Relaxed structures: Fm-3m Li2O(111) on P63/mmc InGaO3(0001)

2 cells of Li2O(111) on 2 of InGaO3(0001), with [10-1] along [2-1-10]; the film is strained by +2.9% and +2.9% in the plane and −1.2% along its normal. The learned potential PET-MAD placed the film on the substrate, for up to three pairs of terminations. DFT then relaxed up to 6 Å on each side of the interface, with the rest of the substrate held and the rest of the film rigid, and the same atoms of each slab alone.

The interface (6 Ga, 6 In, 28 Li and 32 O atoms), relaxed in r2SCAN+rVV10:
72
Lattice="-1.6608 2.8765 0 -4.9823 -2.8765 0 0 0 51.2" pbc="T T F"
O -3.718 -0.233 6.716
Ga -4.609 1.171 7.417
O -3.278 -1.892 9.198
O -1.703 0.935 9.281
In -0.042 -0.024 10.236
In -3.291 0.019 10.393
O -4.972 -0.952 11.323
O -1.672 -0.963 11.4
Ga -4.982 -0.959 13.317
Ga -1.661 -0.959 13.317
O -3.322 0 13.317
O 0 0 13.317
O -4.982 -0.959 15.272
O -1.661 -0.959 15.272
In -3.322 0 16.324
In 0 0 16.324
O -3.321 -1.918 17.375
O -1.661 0.959 17.375
Ga -3.321 -1.918 19.331
O -3.322 0 19.331
O 0 0 19.331
Ga -1.661 0.959 19.331
O -1.726 0.937 21.256
O -4.925 0.979 21.346
In -1.652 2.835 22.165
In -3.378 0.034 22.496
O -5.033 -1.153 23.407
O -1.676 -0.617 23.533
Ga -0.877 0.673 24.89
O -1.642 2.144 25.653
Li -1.502 2.234 27.577
Li -3.159 -0.636 27.706
O -4.801 0.334 28.319
O -1.503 0.32 28.321
Li -4.837 -1.606 28.939
Li -3.133 1.297 28.946
Li -4.813 0.327 30.25
Li -1.498 0.324 30.269
O -4.819 -1.594 30.916
O -3.154 1.285 30.92
Li -3.159 -0.636 31.555
Li -1.492 2.245 31.555
Li -4.817 -1.593 32.862
Li -3.156 1.284 32.862
O -3.156 -0.634 33.513
O -1.496 2.243 33.513
Li -4.817 0.325 34.164
Li -1.496 0.325 34.164
Li -3.156 -0.634 35.466
Li -1.496 2.243 35.466
O -4.817 0.325 36.117
O -1.496 0.325 36.117
Li -4.817 -1.593 36.768
Li -3.156 1.284 36.768
Li -4.817 0.325 38.071
Li -1.496 0.325 38.071
O -4.817 -1.593 38.722
O -3.156 1.284 38.722
Li -3.156 -0.634 39.373
Li -1.496 2.243 39.373
Li -4.816 -1.594 40.663
Li -3.156 1.283 40.663
O -3.151 -0.633 41.304
O -1.49 2.243 41.304
Li -4.819 0.322 41.947
Li -1.497 0.322 41.947
Li -3.154 -0.632 43.243
Li -1.493 2.244 43.243
O -4.816 0.324 43.891
O -1.494 0.324 43.891
Li -4.819 -1.595 44.496
Li -3.159 1.281 44.496

The strained slab of Fm-3m Li2O(111) alone (28 Li and 14 O atoms), relaxed in r2SCAN+rVV10:
42
Lattice="-1.6608 2.8765 0 -4.9823 -2.8765 0 0 0 30.24" pbc="T T F"
Li -3.164 -0.638 6.719
Li -1.503 2.239 6.719
O -4.825 0.321 7.321
O -1.504 0.321 7.321
Li -4.825 -1.597 7.975
Li -3.165 1.28 7.975
Li -4.825 0.321 9.277
Li -1.504 0.321 9.277
O -4.826 -1.597 9.923
O -3.165 1.28 9.923
Li -3.165 -0.638 10.569
Li -1.504 2.239 10.569
Li -4.826 -1.596 11.865
Li -3.165 1.28 11.865
O -3.166 -0.637 12.516
O -1.505 2.239 12.516
Li -4.826 0.321 13.167
Li -1.505 0.322 13.167
Li -3.166 -0.637 14.47
Li -1.505 2.239 14.47
O -4.826 0.321 15.121
O -1.505 0.322 15.121
Li -4.826 -1.596 15.772
Li -3.165 1.28 15.772
Li -4.826 0.321 17.074
Li -1.505 0.322 17.074
O -4.826 -1.596 17.725
O -3.165 1.28 17.725
Li -3.166 -0.637 18.376
Li -1.505 2.239 18.376
Li -4.825 -1.597 19.666
Li -3.165 1.28 19.666
O -3.16 -0.637 20.307
O -1.499 2.24 20.307
Li -4.828 0.319 20.95
Li -1.506 0.319 20.95
Li -3.163 -0.636 22.246
Li -1.502 2.241 22.246
O -4.825 0.321 22.894
O -1.503 0.321 22.894
Li -4.828 -1.599 23.5
Li -3.167 1.278 23.5
